Relaxed crystal structures

Li4Fe3O8 (P1), relaxed in r2SCAN+U:
{"group": "P1", "cell": {"a": 4.972, "b": 5.081, "c": 6.3, "alpha": 104.39, "beta": 103.72, "gamma": 110.04}, "sites": [["Li", "1a", 0, 0, 0], ["Li", "1a", 0.1011, 0.6293, 0.2416], ["Li", "1a", 0.2174, 0.2371, 0.4683], ["Li", "1a", 0.6061, 0.1261, 0.2223], ["Fe", "1a", 0.4753, 0.5062, 0.9844], ["Fe", "1a", 0.7287, 0.759, 0.4838], ["Fe", "1a", 0.8426, 0.3682, 0.7256], ["O", "1a", 0.064, 0.1448, 0.7336], ["O", "1a", 0.2124, 0.6946, 0.9628], ["O", "1a", 0.3667, 0.3963, 0.2253], ["O", "1a", 0.5181, 0.0305, 0.5043], ["O", "1a", 0.6182, 0.5992, 0.7388], ["O", "1a", 0.7143, 0.2919, 0.9716], ["O", "1a", 0.8435, 0.8691, 0.2345], ["O", "1a", 0.946, 0.4961, 0.5004]]}

Li5Fe3O8 (Cmm2), relaxed in r2SCAN+U:
{"group": "Cmm2", "cell": {"a": 6.268, "b": 6.37, "c": 8.477}, "sites": [["Li", "2a", 0, 0, 0], ["Li", "4c", 0.25, 0.25, 0.2393], ["Li", "4c", 0.25, 0.25, 0.7574], ["Fe", "2a", 0, 0, 0.4982], ["Fe", "2b", 0, 0.5, 0.0023], ["Fe", "2b", 0, 0.5, 0.5006], ["O", "4d", 0.2505, 0, 0.377], ["O", "4d", 0.2789, 0, 0.8861], ["O", "4e", 0, 0.2481, 0.6188], ["O", "4e", 0, 0.2638, 0.1043]]}
